Relaxed point defects in As8S9 (P2/c)

Each is one defect in a periodic cell, named by the atoms that it adds and removes. Nearby atoms may have rearranged, and its site needn't be the most stable one. Unless it was free, the lattice is the bulk crystal's, which may come from another functional.

Ge in place of one As atom (As31GeS36, charge -1), loosely relaxed in r2SCAN+rVV10:
68
Lattice="7.829 0 8.9054 1.9837 9.7436 -8.9626 -1.9837 9.7436 8.9626" pbc="T T T"
S 1.491 10.528 -6.681
As 1.329 11.96 -4.956
S 2.548 6.577 -3.248
As 4.223 10.104 -2.808
S 0.496 4.236 -2.227
S 0.517 13.97 -2.236
As 6.515 10.045 -1.65
S 3.071 11.464 -1.499
As 1.952 5.668 -1.289
As 1.975 15.409 -1.308
As 0.292 7.534 -0.518
Ge 4.499 13.002 -0.461
As 0.339 17.29 -0.526
S 3.837 8.157 -0.159
S 6.061 11.33 0.121
As 5.335 6.605 0.504
S 1.541 3.125 1.204
S 1.575 12.9 1.241
S 6.747 8.035 1.506
As 3.34 9.519 1.568
S 4.404 5.453 2.21
S -0.491 10.553 2.248
S 4.377 15.181 2.232
As 5.585 9.467 2.779
S 2.098 8.157 2.871
S 2.094 17.842 2.944
As 0.962 4.069 3.157
S 7.251 12.902 3.224
As 0.953 13.828 3.186
As 3.466 6.668 3.877
As 3.501 16.38 3.934
As -0.693 11.969 3.981
S 2.826 11.342 4.302
S 2.78 1.635 4.351
S 5.024 8.158 4.559
S 5.029 17.903 4.592
As 8.484 7.515 4.902
As 4.328 3.174 4.981
As 4.345 12.863 4.995
As 6.863 5.649 5.715
S 0.592 6.555 5.683
As 6.886 15.391 5.722
S 5.718 1.67 5.967
S 5.734 11.384 5.988
As 2.305 10.016 6.056
S 3.453 4.36 6.638
S 8.29 8.928 6.636
S 3.381 14.026 6.677
As 4.545 9.984 7.285
S 1.092 11.382 7.361
S 6.239 6.567 7.666
S 6.277 16.334 7.662
As 2.464 12.848 8.375
S 1.823 8.14 8.838
S 4.002 11.322 9.025
As 7.459 2.169 9.419
As 7.527 11.944 9.399
As 3.335 6.578 9.479
As 5.838 4.04 10.202
As 5.876 13.813 10.174
S 4.727 8.042 10.484
As 1.312 9.472 10.604
S 7.315 5.484 11.12
S 7.327 15.241 11.125
As 3.574 9.457 11.795
S 5.252 12.915 12.13
As 6.53 7.504 13.847
S 6.339 8.925 15.576

Ge in place of one As atom (As31GeS36, charge +1), loosely relaxed in r2SCAN+rVV10:
68
Lattice="7.829 0 8.9054 1.9837 9.7436 -8.9626 -1.9837 9.7436 8.9626" pbc="T T T"
S 1.278 10.904 -5.577
Ge 1.235 13.06 -4.903
S 2.493 6.336 -3.243
As 4.36 9.919 -2.855
S 0.605 8.964 -2.506
As 2.137 15.132 -1.729
As 6.554 9.971 -1.567
S 3.106 11.321 -1.612
As 1.855 5.736 -1.172
As 0.385 7.805 -0.61
As 4.453 12.818 -0.6
As 0.532 16.8 -0.579
S 3.927 8.159 -0.104
S 5.99 11.354 0.139
As 5.542 6.763 0.62
S 1.419 13.003 1.017
S 1.699 2.728 1.496
S -0.048 5.575 1.614
S 6.812 8.327 1.63
As 3.3 9.515 1.592
S 4.239 15.117 2.217
S 4.636 5.569 2.316
S -0.426 10.584 2.293
S 2.142 8.118 2.912
As 5.499 9.676 2.862
S 7.198 13.75 2.946
S 2.007 17.831 2.899
As 1.289 4.388 2.959
As 0.915 13.92 3.016
As 3.301 16.286 3.911
As 3.599 6.736 3.959
As -0.564 12.03 4.008
S 2.788 11.396 4.338
S 2.931 1.508 4.38
S 5.047 8.32 4.617
S 4.902 17.737 4.641
As 8.485 7.339 4.842
As 4.467 3.004 5.049
As 4.314 12.883 5.077
S 0.529 6.499 5.348
As 6.768 15.404 5.504
As 6.747 5.706 5.882
S 5.841 1.543 6.108
As 2.204 10.053 6.066
S 5.669 11.4 6.084
S 8.349 13.728 6.207
S 3.463 4.216 6.676
S -1.474 8.671 6.826
S 3.331 14.045 6.754
S 8.112 4.307 6.994
As 4.419 9.999 7.334
S 0.992 11.406 7.376
S 6.241 6.908 7.711
S 6.426 15.85 7.65
As 2.357 12.862 8.421
S 1.872 7.993 8.804
S 3.858 11.295 9.098
As 7.359 11.923 9.408
As 3.37 6.477 9.557
As 6.217 4.028 9.899
As 7.523 1.744 10.164
As 5.685 13.719 10.276
As 1.326 9.359 10.543
S 4.727 7.946 10.589
S 7.138 15.236 11.087
As 3.515 9.335 11.856
S 5.281 12.859 12.3
As 6.419 7.56 13.8

Ge in place of one As atom (As31GeS36, atomic moments summing to 0.6 μB), relaxed in r2SCAN+rVV10:
68
Lattice="7.829 0 8.9054 1.9837 9.7436 -8.9626 -1.9837 9.7436 8.9626" pbc="T T T"
As 1.318 11.917 -5.009
S 2.583 6.692 -3.266
As 4.259 10.042 -2.896
S 0.613 4.246 -2.327
S 0.548 13.956 -2.284
S 2.92 11.388 -1.716
As 6.45 10.149 -1.572
As 2.015 5.697 -1.34
As 2.015 15.36 -1.331
Ge 4.35 12.891 -0.835
As 0.296 7.478 -0.506
As 0.363 17.206 -0.454
S 3.798 8.243 -0.159
S 5.885 11.502 0.135
As 5.334 6.706 0.462
S 1.556 3.196 1.194
S 1.559 12.991 1.251
S 6.728 8.147 1.482
As 3.312 9.557 1.615
S 4.416 5.501 2.14
S 9.314 10.564 2.109
S -0.433 10.549 2.201
S -0.498 5.499 2.287
S 4.449 15.15 2.258
As 5.558 9.5 2.835
S 2.086 8.155 2.878
S 2.098 17.81 2.917
As 0.97 4.055 3.185
S 7.253 12.889 3.206
As 0.917 13.829 3.233
As 3.458 6.644 3.836
As 3.472 16.33 3.928
As -0.663 11.898 3.983
S 2.832 1.597 4.288
S 2.826 11.344 4.345
S 5.004 8.135 4.552
S 4.982 17.861 4.64
As 4.35 3.14 4.925
As 8.479 7.569 4.908
As 4.364 12.849 5.038
As 6.919 5.628 5.668
S 0.622 6.593 5.702
As 6.902 15.405 5.736
S 5.745 11.358 6.016
S 5.705 1.747 6.065
As 2.279 9.999 6.078
S 3.336 4.401 6.526
S 8.237 8.922 6.683
S 3.411 14.002 6.731
S -1.471 8.91 6.798
As 4.526 9.965 7.293
S 1.102 11.361 7.416
S 6.276 6.467 7.646
S 6.303 16.258 7.724
As 2.491 12.816 8.424
S 1.882 8.097 8.856
S 4.022 11.281 9.06
As 7.491 2.267 9.361
As 7.525 12.002 9.399
As 3.41 6.571 9.529
As 5.851 4.108 10.226
As 5.819 13.793 10.242
S 4.78 8.035 10.555
As 1.354 9.436 10.6
S 7.238 15.229 11.232
As 3.583 9.423 11.85
S 5.244 12.799 12.167
As 6.543 7.548 13.926

Si in place of one As atom (As31S36Si, charge -1), relaxed in r2SCAN+rVV10:
68
Lattice="7.829 0 8.9054 1.9837 9.7436 -8.9626 -1.9837 9.7436 8.9626" pbc="T T T"
S 1.51 10.578 -6.781
As 1.335 11.923 -4.986
S 2.576 6.744 -3.241
As 4.194 10.143 -2.811
S 0.633 4.261 -2.368
S 0.634 13.97 -2.325
As 6.483 10.063 -1.667
S 3.13 11.581 -1.463
As 2.019 5.705 -1.338
As 2.059 15.403 -1.331
Si 4.573 12.968 -0.544
As 0.361 17.194 -0.463
As 0.278 7.445 -0.449
S 3.803 8.234 -0.146
S 6.028 11.425 0.077
As 5.325 6.69 0.481
S 1.527 3.24 1.211
S 1.51 13.071 1.271
S 6.732 8.123 1.486
As 3.316 9.565 1.609
S -0.446 10.555 2.106
S 4.42 5.506 2.184
S 4.296 15.108 2.209
As 5.569 9.507 2.807
S 2.098 8.172 2.898
S 2.104 17.851 2.961
As 0.944 4.088 3.21
S 7.241 12.863 3.245
As 0.829 13.827 3.269
As 3.467 6.663 3.876
As -0.719 11.842 3.928
As 3.463 16.326 3.93
S 2.781 1.654 4.347
S 2.824 11.37 4.329
S 5.014 8.165 4.558
S 5.014 17.815 4.626
As 4.327 3.181 4.991
As 8.467 7.634 4.978
As 4.362 12.871 5.034
As 6.928 5.654 5.665
S 0.614 6.655 5.691
As 6.93 15.366 5.719
S 5.718 1.662 5.95
S 5.74 11.375 6.012
As 2.272 10.013 6.052
S 3.457 4.326 6.707
S 3.387 14.01 6.725
S 8.222 8.945 6.789
As 4.514 9.975 7.279
S 1.095 11.37 7.394
S 6.272 6.44 7.663
S 6.318 16.205 7.708
As 2.477 12.82 8.42
S 1.842 8.127 8.86
S 4.007 11.278 9.051
As 7.459 2.292 9.38
As 7.513 12.075 9.358
As 3.299 6.488 9.477
As 5.765 13.81 10.248
As 5.801 4.099 10.261
S 4.732 7.913 10.508
As 1.374 9.452 10.64
S 7.267 5.512 11.246
S 7.138 15.24 11.309
As 3.632 9.343 11.838
S 5.187 12.756 12.138
As 6.511 7.561 13.914
S 6.297 8.91 15.698

Si in place of one As atom (As31S36Si, charge +1), loosely relaxed in r2SCAN+rVV10:
68
Lattice="7.829 0 8.9054 1.9837 9.7436 -8.9626 -1.9837 9.7436 8.9626" pbc="T T T"
As 1.249 11.78 -5.187
S 2.605 6.85 -3.253
As 4.414 10.112 -2.844
S 0.701 4.344 -2.356
S 0.56 13.697 -2.445
S 2.777 11.487 -2.086
Si 3.989 13.087 -1.432
As 2.114 14.913 -1.426
As 2.046 5.825 -1.339
As 6.259 10.772 -1.191
As 0.273 7.537 -0.482
S 3.721 8.461 -0.162
As 0.573 16.77 -0.206
S 5.171 12.298 0.158
As 5.261 6.88 0.36
S 1.634 3.101 1.183
S 1.439 13.111 1.246
S 6.669 8.251 1.439
As 3.23 9.713 1.658
S 9.286 10.5 1.889
S 4.344 5.621 1.994
S -0.392 10.563 2.202
S -0.382 5.448 2.293
S 4.446 15.097 2.35
As 5.503 9.56 2.845
S 2.012 8.257 2.863
S 7.254 12.868 3.028
S 2.166 17.826 2.969
As 1 3.91 3.168
As 0.859 13.879 3.285
As 3.404 6.72 3.723
As -0.589 11.853 4.036
As 3.474 16.299 4.008
S 3.038 1.546 4.27
S 2.816 11.357 4.389
S 4.959 8.156 4.516
As 4.415 3.218 4.849
S 5.019 17.785 4.76
As 8.474 7.675 4.934
As 4.384 12.823 5.087
As 6.964 5.684 5.647
S 0.691 6.35 5.706
As 6.933 15.298 5.82
S 5.753 11.308 6.037
As 2.293 9.985 6.111
S 3.18 4.541 6.268
S 5.649 2.124 6.387
S 8.184 9 6.722
S 3.446 13.978 6.789
S -1.274 8.609 7.191
As 4.542 9.906 7.319
S 1.126 11.34 7.457
S 6.285 6.495 7.62
S 6.484 15.907 7.943
As 2.528 12.778 8.473
S 1.977 7.974 8.906
S 4.041 11.21 9.097
As 7.574 2.28 9.228
As 7.417 12.051 9.437
As 3.488 6.446 9.619
As 5.96 4.164 10.119
As 5.678 13.733 10.405
As 1.474 9.37 10.613
S 4.859 7.905 10.661
S 7.058 15.211 11.409
As 3.664 9.301 11.939
S 5.238 12.654 12.321
As 6.627 7.441 14.163

Si in place of one As atom (As31S36Si, atomic moments summing to 0.5 μB), relaxed in r2SCAN+rVV10:
68
Lattice="7.829 0 8.9054 1.9837 9.7436 -8.9626 -1.9837 9.7436 8.9626" pbc="T T T"
S 1.538 10.594 -6.817
As 1.322 11.922 -5.014
S 2.59 6.738 -3.253
As 4.234 10.045 -2.904
S 0.65 4.268 -2.355
S 0.62 13.969 -2.331
As 6.457 10.04 -1.632
S 3.004 11.451 -1.622
As 2.039 5.716 -1.337
As 2.043 15.386 -1.318
Si 4.513 12.729 -0.85
As 0.305 7.467 -0.457
As 0.346 17.165 -0.42
S 3.81 8.23 -0.122
S 5.918 11.43 0.105
As 5.345 6.689 0.499
S 1.538 3.296 1.224
S 1.532 13.066 1.247
S 6.73 8.134 1.523
As 3.3 9.546 1.645
S -0.408 10.561 2.136
S 4.432 5.498 2.193
S 4.408 15.153 2.227
S 2.084 8.142 2.91
As 5.546 9.488 2.864
S 2.079 17.833 2.917
As 0.918 4.116 3.221
S 7.232 12.855 3.214
As 0.875 13.845 3.25
As 3.466 6.643 3.881
As -0.661 11.865 3.95
As 3.442 16.326 3.906
S 2.822 1.639 4.32
S 2.814 11.367 4.338
S 5.002 8.14 4.594
S 4.971 17.832 4.63
As 4.365 3.139 4.997
As 8.481 7.628 4.96
As 4.359 12.861 5.04
As 6.944 5.655 5.675
S 0.612 6.662 5.723
As 6.928 15.384 5.718
S 5.714 1.67 6.044
S 5.735 11.366 6.023
As 2.263 10.03 6.075
S 3.358 4.321 6.684
S 3.402 14.025 6.72
S 8.228 8.947 6.761
As 4.508 9.977 7.296
S 1.087 11.399 7.406
S 6.295 6.453 7.671
S 6.31 16.19 7.72
As 2.483 12.844 8.416
S 1.849 8.138 8.853
S 4.003 11.297 9.059
As 7.5 2.328 9.364
As 7.519 12.058 9.368
As 3.36 6.583 9.501
As 5.81 4.121 10.254
As 5.778 13.796 10.264
S 4.742 8.031 10.535
As 1.341 9.464 10.61
S 7.241 5.536 11.258
S 7.165 15.237 11.295
As 3.574 9.412 11.857
S 5.229 12.758 12.174
As 6.515 7.589 13.958
S 6.295 8.908 15.765

Si in place of one As atom (As31S36Si, charge +2, atomic moments summing to 0.5 μB), loosely relaxed in r2SCAN+rVV10:
68
Lattice="7.829 0 8.9054 1.9837 9.7436 -8.9626 -1.9837 9.7436 8.9626" pbc="T T T"
Si 1.406 12.736 -4.401
S 2.518 6.444 -3.276
As 4.223 10.029 -2.967
S 0.686 3.979 -2.109
S 2.959 11.454 -1.76
As 6.42 10.034 -1.66
As 2.081 15.401 -1.537
As 2.161 5.495 -1.294
As 4.332 12.941 -0.716
As 0.337 17.067 -0.567
As 0.53 7.265 -0.32
S 3.79 8.199 -0.159
S 5.841 11.443 0.024
As 5.369 6.698 0.468
S 1.478 13.054 1.035
S 1.513 3.181 1.41
S 6.729 8.176 1.483
As 3.289 9.534 1.607
S 4.471 5.508 2.17
S -0.409 10.614 2.17
S 4.42 15.118 2.252
S -0.51 5.711 2.406
S 8.622 11.172 2.417
As 5.527 9.514 2.822
S 2.114 8.149 2.923
S 2.06 17.766 2.916
As 0.972 13.926 3.039
S 7.439 12.685 3.249
As 1.077 4.336 3.278
As 3.538 6.667 3.87
As -0.524 11.988 3.942
As 3.441 16.292 3.924
S 2.819 1.597 4.247
S 2.888 11.397 4.348
S 5.072 8.153 4.569
S 4.971 17.834 4.606
As 4.367 3.096 4.934
As 8.325 7.226 5.042
As 4.486 12.789 5.111
As 6.911 15.654 5.346
S 0.631 6.768 5.579
S 5.703 1.62 6.008
As 6.895 5.257 5.969
As 2.287 10.046 6.058
S 5.793 11.221 6.066
S 8.382 14 6.237
S 3.349 4.317 6.556
S 8.155 8.609 6.83
S 3.557 13.951 6.8
S -1.511 8.976 6.883
As 4.512 9.853 7.299
S 1.154 11.395 7.446
S 6.333 16.095 7.451
S 6.402 6.186 8.025
As 2.593 12.773 8.484
S 1.796 8.042 8.818
S 4.062 11.173 9.087
As 7.406 12.028 9.339
As 7.415 2.483 9.432
As 3.334 6.551 9.51
As 5.959 4.495 10.041
As 5.743 13.8 10.272
S 4.72 8.028 10.503
As 1.273 9.394 10.569
S 7.203 15.275 11.124
As 3.52 9.419 11.786
S 5.317 12.862 12.265
As 6.574 7.855 13.877

W in place of one As atom (As31S36W, charge -1), loosely relaxed in r2SCAN+rVV10:
68
Lattice="7.829 0 8.9054 1.9837 9.7436 -8.9626 -1.9837 9.7436 8.9626" pbc="T T T"
S 1.591 11.13 -5.037
W 1.58 13.158 -3.956
S 2.553 6.324 -3.287
As 4.231 10.343 -3.281
S 0.786 8.981 -2.379
S 2.876 12.012 -2.302
As 5.997 9.894 -1.525
As 1.752 5.543 -1.313
As 1.74 15.338 -1.14
As 4.421 13.141 -0.832
As 0.532 17.537 -0.8
As 0.36 7.628 -0.639
S 3.76 7.921 -0.137
S 5.348 11.331 0.116
As 5.423 6.585 0.64
S 1.697 12.561 1.117
S 1.375 2.665 1.461
As 3.044 9.26 1.532
As 9.207 11.47 1.532
S -0.313 5.39 1.607
S 6.605 8.222 1.651
S -0.211 15.164 1.713
S 4.439 5.343 2.232
S 4.463 15.15 2.257
S 2.111 17.86 2.748
S 1.866 7.863 2.838
As 5.209 9.499 2.87
As 1.121 13.801 2.905
As 1.102 4.265 3.171
S 7.439 13.664 3.773
As 3.425 16.382 3.842
As 3.25 6.404 3.866
As -0.667 12.22 3.935
S 3.407 1.825 4.21
S 2.779 11.291 4.311
S 4.939 17.909 4.535
S 4.72 8.126 4.565
As 8.683 7.538 4.811
As 4.304 12.825 5.003
As 5.043 2.898 5.347
S 0.394 5.722 5.566
As 6.785 5.919 5.554
As 6.563 15.529 5.804
As 2.301 9.909 6.035
S 5.699 11.364 5.998
S -1.073 8.693 6.118
S 5.814 1.199 6.573
S 7.987 4.319 6.612
S 3.246 13.954 6.674
S 3.985 4.299 6.776
S 7.942 13.975 6.877
As 4.488 10.007 7.323
S 0.974 11.232 7.3
S 6.227 6.934 7.477
S 6.295 16.801 7.679
As 2.236 12.781 8.332
S 2.046 7.942 8.743
S 3.864 11.354 9.033
As 7.584 11.64 9.406
As 3.594 6.465 9.56
As 6.069 13.71 9.848
As 5.864 3.955 10.437
As 1.406 9.394 10.376
S 4.867 8.035 10.557
S 7.281 10.55 11.339
As 3.566 9.446 11.74
S 5.363 13.186 11.908
As 6.477 7.015 13.593

W in place of one As atom (As31S36W, atomic moments summing to 0.8 μB), loosely relaxed in r2SCAN+rVV10:
68
Lattice="7.829 0 8.9054 1.9837 9.7436 -8.9626 -1.9837 9.7436 8.9626" pbc="T T T"
S 1.533 10.72 -4.628
S 2.557 6.785 -3.273
As 4.353 10.099 -2.982
S 0.716 4.203 -2.429
As 2.151 15.117 -1.864
As 6.528 9.943 -1.675
S 3.148 11.467 -1.663
As 2.098 5.643 -1.392
As 4.555 12.847 -0.594
As 0.496 16.613 -0.539
As 0.352 7.306 -0.375
S 3.951 8.204 -0.15
S 6.02 11.28 0.073
As 5.513 6.728 0.53
S 1.413 13.274 1.043
S 1.47 3.392 1.084
S 6.848 8.196 1.595
As 3.402 9.547 1.587
S -0.311 10.592 1.907
S 4.515 5.505 2.159
S 4.244 15.215 2.185
S 2.138 8.151 2.81
As 5.592 9.517 2.909
S 2.003 17.942 2.857
S 6.672 12.839 2.951
As 1.199 4.298 3.13
As 0.818 13.914 3.122
W 8.911 12.666 3.603
As 3.475 6.628 3.825
As -0.548 11.804 3.79
As 3.313 16.395 3.861
S 3.043 1.69 4.278
S 2.822 11.435 4.275
S 4.992 8.139 4.593
S 4.895 17.864 4.562
As 4.612 3.095 5.063
As 8.384 7.607 5.054
As 4.329 12.933 5.064
As 6.874 15.449 5.351
S 0.609 6.782 5.458
As 6.951 5.58 5.728
S 8.441 13.84 5.819
As 2.217 10.066 5.972
S 5.689 11.391 6.014
S 5.898 1.542 6.1
S 3.597 4.265 6.713
S 3.319 14.038 6.752
S 8.182 8.862 6.921
S -1.556 8.667 7.079
As 4.438 9.982 7.232
S 1.021 11.385 7.332
S 6.421 15.736 7.524
S 6.341 6.279 7.779
As 2.381 12.817 8.413
S 1.774 8.115 8.763
S 3.921 11.273 9.019
As 7.436 12.168 9.221
As 3.279 6.585 9.463
As 7.302 2.356 10.038
As 5.712 4.259 10.217
As 5.65 13.739 10.282
S 4.693 8.016 10.48
As 1.294 9.491 10.501
S 6.973 15.229 11.338
S 7.127 5.54 11.511
As 3.509 9.423 11.768
S 5.253 12.579 12.153
As 6.447 7.765 13.95

W in place of one As atom (As31S36W, charge +1), loosely relaxed in r2SCAN+rVV10:
68
Lattice="7.829 0 8.9054 1.9837 9.7436 -8.9626 -1.9837 9.7436 8.9626" pbc="T T T"
S 1.71 11.202 -5.072
W 1.509 13.161 -3.971
S 2.462 6.122 -3.383
As 4.176 10.264 -3.333
S 0.838 8.87 -2.487
S 2.84 11.878 -2.262
As 5.995 9.86 -1.601
As 1.707 5.443 -1.361
As 1.702 15.322 -1.015
As 4.273 13.087 -0.85
As 0.568 17.589 -0.796
As 0.426 7.605 -0.683
S 3.788 7.858 -0.15
S 5.27 11.277 0.02
As 5.497 6.61 0.664
S 1.7 12.383 1.038
S 1.277 2.579 1.364
S -0.031 15.123 1.445
As 3.022 9.225 1.477
As 9.087 11.41 1.457
S 6.617 8.328 1.612
S 4.575 5.429 2.34
S 4.592 15.167 2.277
S -0.568 10.626 2.627
As 1.283 13.798 2.729
As 5.182 9.59 2.796
S 2.122 17.805 2.756
S 1.92 7.857 2.879
As 1.083 4.227 2.964
S 7.482 13.655 3.806
As 3.455 16.348 3.848
As 3.421 6.558 3.939
As -0.507 12.43 3.972
S 3.292 1.837 4.184
S 2.784 11.343 4.346
S 4.804 8.254 4.569
S 4.935 17.897 4.572
As 8.604 7.373 4.747
As 4.278 12.871 5.075
As 4.936 2.934 5.283
As 6.671 5.888 5.634
S 0.442 5.734 5.681
As 6.564 15.569 5.872
S -1.023 8.708 6.121
As 2.296 9.958 6.068
S 5.681 11.41 6.062
S 5.755 1.244 6.489
S 3.795 4.27 6.737
S 7.831 4.273 6.695
S 3.23 14.001 6.739
S 7.941 13.965 6.907
S 0.968 11.265 7.332
As 4.472 10.045 7.38
S 6.223 6.995 7.535
S 6.326 16.848 7.693
As 2.222 12.809 8.384
S 2.078 7.959 8.765
S 3.842 11.379 9.097
As 7.507 11.516 9.497
As 3.663 6.55 9.593
As 6.108 13.685 9.808
As 5.792 3.792 10.373
As 1.408 9.377 10.405
S 7.429 5.311 10.53
S 4.904 8.133 10.604
As 3.548 9.48 11.787
S 5.523 13.422 11.949
As 6.533 7.005 13.64

W in place of one As atom (As31S36W, charge +2, atomic moments summing to 0.8 μB), loosely relaxed in r2SCAN+rVV10:
68
Lattice="7.829 0 8.9054 1.9837 9.7436 -8.9626 -1.9837 9.7436 8.9626" pbc="T T T"
S 1.826 10.603 -5.439
W 1.556 12.818 -4.594
As 4.498 10.164 -3.541
S 2.539 6.972 -3.269
S 2.851 11.717 -2.722
S 0.672 14.034 -2.715
S 0.87 4.235 -2.519
As 6.308 10.249 -1.728
As 2.109 15.587 -1.526
As 2.157 5.733 -1.434
As 3.998 13.13 -1.178
As 0.241 16.988 -0.404
As 0.316 7.221 -0.347
S 3.83 8.324 -0.25
S 5.306 11.596 -0.21
As 5.454 6.916 0.444
S 1.316 13.404 1.07
S 1.586 2.883 1.168
As -0.249 1.593 1.433
S 6.726 8.468 1.488
As 3.215 9.668 1.469
S -0.309 10.629 1.875
S 4.486 5.692 2.09
S 4.367 14.91 2.301
S 2.103 17.654 2.699
S 2.018 8.263 2.751
As 5.407 9.738 2.793
S -0.253 5.078 3.052
As 1.758 3.809 3.217
As 0.695 13.97 3.16
S 7.104 12.863 3.605
As 3.42 6.815 3.744
As -0.564 11.78 3.786
S 3.518 1.734 3.918
As 3.296 16.145 3.872
S 2.846 11.512 4.309
S 4.933 8.312 4.48
S 4.825 17.699 4.633
As 4.796 3.372 5.007
As 8.31 7.708 5.108
As 4.362 12.922 5.203
As 6.83 15.588 5.467
S 0.502 7.023 5.603
As 7.012 5.545 5.733
As 2.264 10.058 5.939
S 5.714 11.35 6.1
S 5.853 1.882 6.326
S 3.28 4.504 6.318
S 3.349 13.968 6.914
S 8.035 8.85 7.022
As 4.458 9.884 7.242
S 1.047 11.285 7.356
S 6.307 15.906 7.606
S 6.362 6.096 7.805
As 2.395 12.676 8.507
S 2.104 7.774 8.736
S 3.937 11.116 9.072
As 7.373 12.246 9.234
As 3.501 6.21 9.613
As 5.525 13.715 10.335
As 1.492 9.18 10.403
As 6.127 3.69 10.711
S 4.872 7.663 10.652
S 6.794 15.238 11.405
As 3.64 9.146 11.796
S 5.187 12.458 12.164
As 6.329 7.941 14.028
S 6.044 8.939 16.007

Mn in place of one As atom (As31MnS36, charge +2, atomic moments summing to 2.4 μB), loosely relaxed in r2SCAN+rVV10:
68
Lattice="7.829 0 8.9054 1.9837 9.7436 -8.9626 -1.9837 9.7436 8.9626" pbc="T T T"
S 1.489 10.61 -6.223
As 1.405 12.389 -4.858
S 2.583 6.294 -3.369
As 4.133 10.122 -2.897
S 2.551 11.408 -1.935
As 1.782 15.26 -1.369
As 1.962 5.581 -1.331
As 6.044 10.357 -1.197
As 0.444 7.579 -0.682
Mn 3.522 13.026 -0.666
As 0.488 17.467 -0.672
S 3.808 8.056 -0.103
S 5.172 11.768 0.319
As 5.402 6.591 0.584
S 1.812 12.558 1.106
S 1.663 2.884 1.165
S 6.704 8.14 1.58
As 3.212 9.367 1.643
S -0.272 5.514 1.807
S -0.12 15.207 1.798
S 4.572 15.186 2.198
S 4.485 5.411 2.284
S -0.385 10.589 2.395
S 2.121 17.799 2.836
As 1.159 4.197 2.909
As 5.451 9.502 2.853
As 1.267 13.868 2.912
S 2.069 7.972 2.996
S 7.342 13.274 3.225
As 3.516 16.357 3.862
As 3.533 6.586 3.982
As -0.437 12.211 3.973
S 2.888 11.274 4.333
S 2.856 1.739 4.421
S 5.038 8.144 4.615
S 4.958 17.941 4.599
As 8.543 7.239 4.722
As 4.43 12.786 4.983
As 4.197 3.296 5.388
S 0.446 6.138 5.543
As 6.856 5.55 5.747
As 6.621 15.55 5.853
S 5.83 11.325 5.981
As 2.385 9.935 6.095
S 8.376 8.803 6.329
S -1.23 8.898 6.408
S 5.475 1.907 6.594
S 3.494 13.974 6.669
S 8.249 4.138 6.794
S 2.86 4.364 6.827
S 7.904 13.984 6.881
As 4.626 9.962 7.305
S 1.197 11.338 7.382
S 6.317 6.664 7.629
S 6.264 16.729 7.728
As 2.57 12.822 8.378
S 1.984 8.069 8.789
S 4.113 11.313 9.049
As 7.591 11.727 9.392
As 3.582 6.647 9.527
As 7.529 1.906 9.673
As 6.101 13.767 10.024
As 5.989 4.018 10.101
As 1.361 9.415 10.496
S 4.845 8.174 10.588
As 3.545 9.53 11.819
S 5.514 13.17 12.11
As 6.476 7.289 13.748

Mn in place of one As atom (As31MnS36, atomic moments summing to 3.8 μB), relaxed in r2SCAN+rVV10:
68
Lattice="7.829 0 8.9054 1.9837 9.7436 -8.9626 -1.9837 9.7436 8.9626" pbc="T T T"
S 1.781 10.633 -6.607
S 2.603 6.778 -3.295
As 4.1 10.264 -3.007
S 0.731 4.223 -2.46
S 0.529 14.036 -2.194
As 6.372 10.112 -1.813
S 3.02 11.602 -1.603
As 2.106 5.662 -1.409
As 1.944 15.48 -1.198
As 4.475 12.994 -0.569
As 0.251 17.343 -0.479
As 0.349 7.318 -0.424
S 3.833 8.261 -0.207
S 5.962 11.401 -0.003
As 5.326 6.673 0.401
S 1.633 3.279 0.895
S 1.541 12.974 1.263
S 6.7 8.064 1.522
As 3.326 9.556 1.584
S 4.305 5.469 2.021
S 4.453 15.191 2.312
S 2.013 8.176 2.773
As 5.504 9.364 2.905
S 2.178 17.906 2.926
S -0.252 5.097 2.968
Mn 0.809 3.019 3.054
S 6.972 12.628 3.13
As 0.88 13.808 3.237
As 3.295 6.577 3.702
As -0.733 11.884 3.921
As 3.517 16.409 3.959
As 8.672 11.603 4.127
S 2.75 1.919 4.233
S 2.805 11.32 4.3
S 4.862 7.969 4.562
S 5.076 17.915 4.609
As 4.366 3.375 4.998
As 8.462 7.644 5.003
As 4.329 12.836 5.011
As 6.981 5.611 5.667
As 6.943 15.44 5.696
S 5.649 1.751 5.891
S 0.663 6.662 5.856
As 2.275 9.972 6.034
S 5.711 11.323 5.977
S 3.42 4.466 6.718
S 3.371 13.977 6.7
S 8.211 8.876 6.865
As 4.513 9.925 7.262
S 1.092 11.307 7.382
S 6.24 16.353 7.634
S 6.345 6.308 7.702
As 2.469 12.77 8.394
S 1.94 8.113 8.856
S 4.034 11.257 9.019
As 7.512 12.028 9.347
As 7.497 2.371 9.402
As 3.437 6.563 9.558
As 5.821 13.836 10.18
S 4.861 8.003 10.52
As 6.028 4.221 10.574
As 1.449 9.487 10.568
S 7.337 10.553 11.034
S 7.238 15.24 11.221
As 3.697 9.431 11.799
S 5.197 12.827 12.082
As 6.62 7.559 13.919
S 6.328 8.988 15.639
